Relaxed crystal structures

Ca2Zr3O8 (C2/m), relaxed in r2SCAN:
{"group": "C2/m", "cell": {"a": 11.301, "b": 6.514, "c": 5.422, "beta": 111.2}, "sites": [["Ca", "4i", 0.2799, 0, 0.849], ["Zr", "2a", 0, 0, 0], ["Zr", "4h", 0, 0.2639, 0.5], ["O", "4i", 0.1017, 0, 0.4138], ["O", "4i", 0.3968, 0, 0.5687], ["O", "8j", 0.1109, 0.2185, 0.8974]]}

Zn2Ge3O8 (P4332), relaxed in r2SCAN:
{"group": "P4_332", "cell": {"a": 8.217}, "sites": [["Zn", "8c", 0.0026, 0.0026, 0.0026], ["Ge", "12d", 0.125, 0.3714, 0.8786], ["O", "8c", 0.3877, 0.3877, 0.3877], ["O", "24e", 0.0986, 0.1394, 0.3959]]}

Mg3V2O8 (Cmce), relaxed in r2SCAN:
{"group": "Cmce", "cell": {"a": 6.032, "b": 11.436, "c": 8.292}, "sites": [["Mg", "4a", 0, 0, 0], ["Mg", "8e", 0.25, 0.1357, 0.25], ["V", "8f", 0, 0.1203, 0.6197], ["O", "8f", 0, 0.0024, 0.2458], ["O", "8f", 0, 0.2482, 0.7262], ["O", "16g", 0.2285, 0.1176, 0.501]]}

Mg2Ge3O8 (P4332), relaxed in r2SCAN:
{"group": "P4_332", "cell": {"a": 8.25}, "sites": [["Mg", "8c", 0.0026, 0.0026, 0.0026], ["Ge", "12d", 0.125, 0.3741, 0.8759], ["O", "8c", 0.3858, 0.3858, 0.3858], ["O", "24e", 0.0949, 0.1429, 0.3963]]}
